Relaxed structures: P-3m1 MgBr2(0001) on P-4m2 InGaSb2(100) [zincblende (110)]

12 cells of MgBr2(0001) on 5 of InGaSb2(100), with [1-210] along [02-1]; the film is strained by −1.9% and −4.8% in the plane and +2.7% along its normal. The learned potential PET-MAD placed the film on the substrate, for up to three pairs of terminations. DFT then relaxed up to 6 Å on each side of the interface, with the rest of the substrate held and the rest of the film rigid, and the same atoms of each slab alone.

The interface (72 Br, 25 Ga, 25 In, 36 Mg and 50 Sb atoms), relaxed in r2SCAN+rVV10:
208
Lattice="-8.8893 6.3882 0 -4.4447 -12.7764 0 0 0 53.76" pbc="T T F"
Sb -4.447 -11.217 6.968
Sb -8.892 -4.829 6.968
Sb -4.447 -4.829 6.968
Sb -8.892 1.559 6.968
Sb -4.447 1.559 6.968
Ga -6.67 -10.019 7.829
Ga -11.115 -3.631 7.829
Ga -6.67 -3.631 7.829
Ga -2.225 -3.631 7.829
Ga -6.67 2.757 7.829
In -4.442 -12.697 9.401
In -8.887 -6.309 9.401
In -4.442 -6.309 9.401
In -8.887 0.08 9.401
In -4.442 0.08 9.401
Sb -6.668 -8.041 9.562
Sb -11.112 -1.653 9.562
Sb -6.668 -1.653 9.562
Sb -2.223 -1.653 9.562
Sb -6.668 4.736 9.562
Sb -4.445 -11.069 11.729
Ga -6.667 -9.582 11.729
Sb -8.889 -4.681 11.729
Sb -4.445 -4.681 11.729
Ga -11.112 -3.194 11.729
Ga -6.667 -3.194 11.729
Ga -2.222 -3.194 11.729
Sb -8.889 1.708 11.729
Sb -4.445 1.708 11.729
Ga -6.667 3.194 11.729
Sb -6.667 -8.096 13.951
In -8.889 -6.388 13.951
In -4.445 -6.388 13.951
Sb -11.112 -1.707 13.951
Sb -6.667 -1.707 13.951
Sb -2.222 -1.707 13.951
In -8.889 0 13.951
In -4.445 0 13.951
In 0 0 13.951
Sb -6.667 4.681 13.951
Sb -4.445 -11.069 16.174
Ga -6.667 -9.582 16.174
Sb -8.889 -4.681 16.174
Sb -4.445 -4.681 16.174
Ga -11.112 -3.194 16.174
Ga -6.667 -3.194 16.174
Ga -2.222 -3.194 16.174
Sb -8.889 1.708 16.174
Sb -4.445 1.708 16.174
Ga -6.667 3.194 16.174
Sb -6.667 -8.096 18.396
In -8.889 -6.388 18.396
In -4.445 -6.388 18.396
Sb -11.112 -1.707 18.396
Sb -6.667 -1.707 18.396
Sb -2.222 -1.707 18.396
In -8.889 0 18.396
In -4.445 0 18.396
In 0 0 18.396
Sb -6.667 4.681 18.396
Sb -4.445 -11.069 20.618
Ga -6.667 -9.582 20.618
Sb -8.889 -4.681 20.618
Sb -4.445 -4.681 20.618
Ga -11.112 -3.194 20.618
Ga -6.667 -3.194 20.618
Ga -2.222 -3.194 20.618
Sb -8.889 1.708 20.618
Sb -4.445 1.708 20.618
Ga -6.667 3.194 20.618
In -4.45 -12.77 22.844
Sb -6.669 -8.088 22.821
In -8.897 -6.379 22.846
Sb -11.114 -1.706 22.834
Sb -6.673 -1.713 22.835
Sb -2.224 -1.715 22.837
In -8.893 0.01 22.848
In -4.449 -0.001 22.839
Sb -6.672 4.679 22.83
In -4.444 -6.375 22.85
Sb -4.446 -11.012 25.059
Ga -6.678 -9.524 25.067
Sb -8.899 -4.629 25.068
Sb -4.451 -4.638 25.084
Ga -11.116 -3.121 25.102
Ga -6.675 -3.133 25.101
Ga -2.229 -3.133 25.107
Sb -8.896 1.749 25.078
Sb -4.456 1.753 25.055
Ga -6.675 3.254 25.09
In -8.906 -6.817 26.768
In -4.461 -6.83 26.791
In -8.896 -0.429 26.802
In -4.46 -0.422 26.771
In -8.885 5.971 26.769
Sb -6.695 -8.348 27.441
Sb -11.12 -1.948 27.49
Sb -6.67 -1.947 27.481
Sb -2.224 -1.91 27.468
Sb -6.673 4.441 27.467
Br -9.04 -6.334 30.909
Br -5.694 -4.733 30.945
Br -12.015 -4.2 30.943
Br -8.682 -2.598 30.929
Br -8.31 1.126 30.913
Br -4.954 2.728 30.928
Br -6.046 -8.446 31.03
Br -2.753 -6.836 30.988
Br -2.374 -3.147 31.017
Br -5.309 -0.998 30.958
Br -1.994 0.602 30.957
Br -7.963 4.86 30.972
Mg -5.211 -10.414 32.534
Mg -8.185 -8.282 32.494
Mg -11.153 -6.149 32.48
Mg -7.815 -4.554 32.462
Mg -4.481 -2.961 32.522
Mg -10.781 -2.428 32.488
Mg -1.158 -1.357 32.534
Mg -7.445 -0.829 32.462
Mg -4.104 0.781 32.497
Mg -10.401 1.302 32.534
Mg -7.072 2.895 32.466
Mg -4.848 -6.668 32.554
Br -10.294 -8.107 34.02
Br -6.981 -6.494 34.048
Br -9.919 -4.388 34.019
Br -6.601 -2.782 34.026
Br -9.538 -0.662 34.037
Br -6.228 0.945 34.018
Br -4.359 -12.366 34.063
Br -7.337 -10.235 34.056
Br -3.975 -8.642 34.074
Br -3.628 -4.907 34.088
Br -3.262 -1.173 34.065
Br -9.161 3.067 34.057
Br -6.131 -8.472 37.346
Br -2.797 -6.875 37.346
Br -9.094 -6.343 37.346
Br -5.761 -4.746 37.346
Br -12.057 -4.214 37.346
Br -2.427 -3.149 37.346
Br -8.724 -2.616 37.346
Br -5.39 -1.019 37.346
Br -2.057 0.578 37.346
Br -8.353 1.11 37.346
Br -5.02 2.707 37.346
Br -7.983 4.836 37.346
Mg -5.274 -10.426 38.889
Mg -8.237 -8.297 38.889
Mg -4.903 -6.7 38.889
Mg -11.2 -6.167 38.889
Mg -7.866 -4.57 38.889
Mg -4.533 -2.973 38.889
Mg -10.83 -2.441 38.889
Mg -1.199 -1.376 38.889
Mg -7.496 -0.844 38.889
Mg -4.163 0.753 38.889
Mg -10.459 1.286 38.889
Mg -7.126 2.883 38.889
Br -4.417 -12.381 40.431
Br -7.38 -10.252 40.431
Br -4.047 -8.655 40.431
Br -10.343 -8.123 40.431
Br -7.01 -6.525 40.431
Br -3.676 -4.928 40.431
Br -9.973 -4.396 40.431
Br -6.639 -2.799 40.431
Br -3.306 -1.202 40.431
Br -9.602 -0.67 40.431
Br -6.269 0.927 40.431
Br -9.232 3.057 40.431
Br -6.158 -8.486 43.739
Br -2.825 -6.889 43.739
Br -9.121 -6.357 43.739
Br -5.788 -4.76 43.739
Br -12.084 -4.227 43.739
Br -2.454 -3.162 43.739
Br -8.751 -2.63 43.739
Br -5.417 -1.033 43.739
Br -2.084 0.564 43.739
Br -8.38 1.096 43.739
Br -5.047 2.693 43.739
Br -8.01 4.823 43.739
Mg -5.305 -10.441 45.281
Mg -8.268 -8.312 45.281
Mg -4.935 -6.715 45.281
Mg -11.232 -6.182 45.281
Mg -7.898 -4.585 45.281
Mg -4.565 -2.988 45.281
Mg -10.861 -2.456 45.281
Mg -1.231 -1.391 45.281
Mg -7.528 -0.859 45.281
Mg -4.194 0.738 45.281
Mg -10.491 1.271 45.281
Mg -7.157 2.868 45.281
Br -4.449 -12.397 46.832
Br -7.412 -10.268 46.832
Br -4.079 -8.671 46.832
Br -10.375 -8.138 46.832
Br -7.042 -6.541 46.832
Br -3.708 -4.944 46.832
Br -10.005 -4.412 46.832
Br -6.671 -2.815 46.832
Br -3.338 -1.218 46.832
Br -9.635 -0.685 46.832
Br -6.301 0.912 46.832
Br -9.264 3.041 46.832

The strained slab of P-3m1 MgBr2(0001) alone (72 Br and 36 Mg atoms), relaxed in r2SCAN+rVV10:
108
Lattice="-8.8893 6.3882 0 -4.4447 -12.7764 0 0 0 30.24" pbc="T T F"
Br -6.08 -8.449 7.184
Br -2.747 -6.852 7.182
Br -9.043 -6.319 7.182
Br -5.71 -4.723 7.181
Br -12.007 -4.19 7.182
Br -2.377 -3.128 7.183
Br -8.674 -2.593 7.182
Br -5.341 -0.997 7.182
Br -2.006 0.601 7.183
Br -8.304 1.131 7.183
Br -4.969 2.73 7.183
Br -7.933 4.86 7.183
Mg -5.228 -10.402 8.732
Mg -8.191 -8.273 8.73
Mg -4.857 -6.675 8.73
Mg -11.153 -6.144 8.73
Mg -7.819 -4.546 8.731
Mg -4.488 -2.951 8.73
Mg -10.783 -2.417 8.73
Mg -1.154 -1.353 8.73
Mg -7.45 -0.822 8.731
Mg -4.117 0.776 8.731
Mg -10.413 1.308 8.733
Mg -7.08 2.905 8.73
Br -4.372 -12.361 10.272
Br -7.336 -10.231 10.271
Br -4.001 -8.634 10.272
Br -10.299 -8.102 10.271
Br -6.964 -6.504 10.272
Br -3.632 -4.908 10.273
Br -9.927 -4.375 10.272
Br -6.593 -2.779 10.274
Br -3.262 -1.182 10.272
Br -9.557 -0.65 10.274
Br -6.224 0.947 10.272
Br -9.186 3.077 10.273
Br -6.129 -8.465 13.573
Br -2.796 -6.868 13.573
Br -9.092 -6.336 13.573
Br -5.759 -4.739 13.573
Br -12.055 -4.207 13.573
Br -2.425 -3.142 13.573
Br -8.722 -2.61 13.573
Br -5.388 -1.013 13.573
Br -2.055 0.585 13.573
Br -8.351 1.117 13.573
Br -5.018 2.714 13.573
Br -7.981 4.843 13.573
Mg -5.272 -10.419 15.116
Mg -8.235 -8.29 15.116
Mg -4.902 -6.693 15.116
Mg -11.198 -6.16 15.116
Mg -7.865 -4.563 15.116
Mg -4.531 -2.966 15.116
Mg -10.828 -2.434 15.116
Mg -1.198 -1.369 15.116
Mg -7.494 -0.837 15.116
Mg -4.161 0.76 15.116
Mg -10.457 1.293 15.116
Mg -7.124 2.89 15.116
Br -4.415 -12.374 16.658
Br -7.378 -10.245 16.658
Br -4.045 -8.648 16.658
Br -10.341 -8.116 16.658
Br -7.008 -6.519 16.658
Br -3.675 -4.921 16.658
Br -9.971 -4.389 16.658
Br -6.638 -2.792 16.658
Br -3.304 -1.195 16.658
Br -9.601 -0.663 16.658
Br -6.267 0.934 16.658
Br -9.23 3.064 16.658
Br -6.156 -8.479 19.966
Br -2.823 -6.882 19.966
Br -9.12 -6.35 19.966
Br -5.786 -4.753 19.966
Br -12.083 -4.22 19.966
Br -2.453 -3.156 19.966
Br -8.749 -2.623 19.966
Br -5.416 -1.026 19.966
Br -2.082 0.571 19.966
Br -8.379 1.103 19.966
Br -5.045 2.7 19.966
Br -8.008 4.83 19.966
Mg -5.304 -10.434 21.508
Mg -8.267 -8.305 21.508
Mg -4.933 -6.708 21.508
Mg -11.23 -6.175 21.508
Mg -7.896 -4.578 21.508
Mg -4.563 -2.981 21.508
Mg -10.859 -2.449 21.508
Mg -1.229 -1.384 21.508
Mg -7.526 -0.852 21.508
Mg -4.192 0.745 21.508
Mg -10.489 1.277 21.508
Mg -7.156 2.875 21.508
Br -4.447 -12.39 23.059
Br -7.41 -10.261 23.059
Br -4.077 -8.664 23.059
Br -10.374 -8.131 23.059
Br -7.04 -6.534 23.059
Br -3.707 -4.937 23.059
Br -10.003 -4.405 23.059
Br -6.67 -2.808 23.059
Br -3.336 -1.211 23.059
Br -9.633 -0.678 23.059
Br -6.299 0.919 23.059
Br -9.262 3.048 23.059

The interface (72 Br, 25 Ga, 25 In, 36 Mg and 50 Sb atoms), relaxed in r2SCAN+rVV10:
208
Lattice="-8.8893 6.3882 0 -4.4447 -12.7764 0 0 0 53.76" pbc="T T F"
Sb -6.674 -8.316 6.927
Sb -11.119 -1.928 6.927
Sb -6.674 -1.928 6.927
Sb -2.229 -1.928 6.927
Sb -6.674 4.46 6.927
In -8.896 -6.838 7.678
In -4.452 -6.838 7.678
In -8.896 -0.45 7.678
In -4.452 -0.45 7.678
In -8.896 5.939 7.678
Ga -6.662 -9.53 9.309
Ga -11.106 -3.142 9.309
Ga -6.662 -3.142 9.309
Ga -2.217 -3.142 9.309
Ga -6.662 3.246 9.309
Sb -4.441 -11.024 9.369
Sb -8.886 -4.636 9.369
Sb -4.441 -4.636 9.369
Sb -8.886 1.752 9.369
Sb -4.441 1.752 9.369
Sb -6.667 -8.096 11.587
In -8.889 -6.388 11.587
In -4.445 -6.388 11.587
Sb -11.112 -1.707 11.587
Sb -6.667 -1.707 11.587
Sb -2.222 -1.707 11.587
In -8.889 0 11.587
In -4.445 0 11.587
In 0 0 11.587
Sb -6.667 4.681 11.587
Sb -4.445 -11.069 13.809
Ga -6.667 -9.582 13.809
Sb -8.889 -4.681 13.809
Sb -4.445 -4.681 13.809
Ga -11.112 -3.194 13.809
Ga -6.667 -3.194 13.809
Ga -2.222 -3.194 13.809
Sb -8.889 1.708 13.809
Sb -4.445 1.708 13.809
Ga -6.667 3.194 13.809
Sb -6.667 -8.096 16.032
In -8.889 -6.388 16.032
In -4.445 -6.388 16.032
Sb -11.112 -1.707 16.032
Sb -6.667 -1.707 16.032
Sb -2.222 -1.707 16.032
In -8.889 0 16.032
In -4.445 0 16.032
In 0 0 16.032
Sb -6.667 4.681 16.032
Sb -4.445 -11.069 18.254
Ga -6.667 -9.582 18.254
Sb -8.889 -4.681 18.254
Sb -4.445 -4.681 18.254
Ga -11.112 -3.194 18.254
Ga -6.667 -3.194 18.254
Ga -2.222 -3.194 18.254
Sb -8.889 1.708 18.254
Sb -4.445 1.708 18.254
Ga -6.667 3.194 18.254
Sb -6.667 -8.096 20.476
In -8.889 -6.388 20.476
In -4.445 -6.388 20.476
Sb -11.112 -1.707 20.476
Sb -6.667 -1.707 20.476
Sb -2.222 -1.707 20.476
In -8.889 0 20.476
In -4.445 0 20.476
In 0 0 20.476
Sb -6.667 4.681 20.476
Sb -4.448 -11.098 22.736
Ga -6.672 -9.605 22.659
Sb -8.889 -4.704 22.732
Sb -4.447 -4.703 22.735
Ga -11.115 -3.215 22.658
Ga -6.668 -3.207 22.666
Ga -2.225 -3.21 22.666
Sb -8.892 1.679 22.74
Sb -4.447 1.673 22.745
Ga -6.669 3.169 22.658
Sb -6.668 -8.065 24.845
Sb -11.117 -1.665 24.837
Sb -6.678 4.706 24.844
Sb -6.67 -1.683 24.867
Sb -2.232 -1.684 24.866
In -4.453 -12.74 25.049
In -8.898 -6.357 25.035
In -4.452 -6.342 25.048
In -8.891 0.042 25.058
In -4.451 0.042 25.074
Ga -6.664 -10.029 26.603
Ga -6.679 -3.666 26.612
Ga -2.234 -3.661 26.618
Ga -11.125 -3.643 26.571
Ga -6.683 2.746 26.606
Sb -8.921 -4.846 27.436
Sb -4.437 -11.226 27.453
Sb -4.454 -4.863 27.474
Sb -8.898 1.54 27.475
Sb -4.449 1.58 27.47
Br -11.196 -3.066 30.944
Br -5.671 -11.038 31.006
Br -8.593 -8.903 30.988
Br -5.276 -7.317 30.97
Br -11.559 -6.777 30.958
Br -8.201 -5.182 31.05
Br -4.906 -3.565 31.023
Br -1.572 -1.991 30.952
Br -7.851 -1.463 30.971
Br -4.526 0.122 31.032
Br -10.836 0.672 30.956
Br -7.464 2.271 30.986
Mg -4.416 -9.268 32.511
Mg -4.045 -5.546 32.519
Mg -10.34 -5.012 32.522
Mg -9.971 -1.286 32.491
Mg -0.338 -0.224 32.506
Mg -6.635 0.308 32.544
Mg -9.598 2.44 32.494
Mg -6.259 4.05 32.525
Mg -7.364 -7.144 32.56
Mg -7.003 -3.401 32.578
Mg -3.664 -1.815 32.563
Mg -3.313 1.912 32.561
Br -6.513 -9.095 34.09
Br -3.183 -7.505 34.05
Br -9.491 -6.965 34.083
Br -6.131 -5.373 34.101
Br -12.447 -4.837 34.054
Br -2.802 -3.781 34.068
Br -9.132 -3.227 34.075
Br -5.784 -1.636 34.112
Br -2.43 -0.051 34.089
Br -8.755 0.486 34.053
Br -5.416 2.093 34.09
Br -8.379 4.213 34.051
Br -5.691 -11.06 37.375
Br -8.654 -8.93 37.375
Br -5.32 -7.333 37.375
Br -11.617 -6.801 37.375
Br -8.284 -5.204 37.375
Br -4.95 -3.607 37.375
Br -11.247 -3.074 37.375
Br -1.617 -2.01 37.375
Br -7.913 -1.477 37.375
Br -4.58 0.12 37.375
Br -10.876 0.652 37.375
Br -7.543 2.249 37.375
Mg -4.463 -9.287 38.918
Mg -7.426 -7.157 38.918
Mg -4.093 -5.56 38.918
Mg -10.39 -5.028 38.918
Mg -7.056 -3.431 38.918
Mg -3.723 -1.834 38.918
Mg -10.019 -1.301 38.918
Mg -0.389 -0.237 38.918
Mg -6.686 0.296 38.918
Mg -3.352 1.893 38.918
Mg -9.649 2.425 38.918
Mg -6.315 4.022 38.918
Br -6.57 -9.113 40.46
Br -3.236 -7.516 40.46
Br -9.533 -6.983 40.46
Br -6.199 -5.386 40.46
Br -12.496 -4.854 40.46
Br -2.866 -3.789 40.46
Br -9.162 -3.257 40.46
Br -5.829 -1.66 40.46
Br -2.496 -0.063 40.46
Br -8.792 0.47 40.46
Br -5.459 2.067 40.46
Br -8.422 4.196 40.46
Br -5.718 -11.073 43.768
Br -8.681 -8.944 43.768
Br -5.348 -7.347 43.768
Br -11.644 -6.814 43.768
Br -2.014 -5.75 43.768
Br -8.311 -5.217 43.768
Br -4.977 -3.62 43.768
Br -11.274 -3.088 43.768
Br -1.644 -2.023 43.768
Br -7.94 -1.491 43.768
Br -4.607 0.106 43.768
Br -7.57 2.236 43.768
Mg -4.495 -9.302 45.31
Mg -7.458 -7.173 45.31
Mg -4.125 -5.575 45.31
Mg -10.421 -5.043 45.31
Mg -7.088 -3.446 45.31
Mg -3.754 -1.849 45.31
Mg -10.051 -1.317 45.31
Mg -0.421 -0.252 45.31
Mg -6.717 0.28 45.31
Mg -3.384 1.877 45.31
Mg -9.68 2.41 45.31
Mg -6.347 4.007 45.31
Br -6.602 -9.128 46.861
Br -3.268 -7.531 46.861
Br -9.565 -6.999 46.861
Br -6.231 -5.402 46.861
Br -12.528 -4.87 46.861
Br -2.898 -3.805 46.861
Br -9.194 -3.272 46.861
Br -5.861 -1.675 46.861
Br -2.527 -0.078 46.861
Br -8.824 0.454 46.861
Br -5.491 2.051 46.861
Br -8.454 4.18 46.861
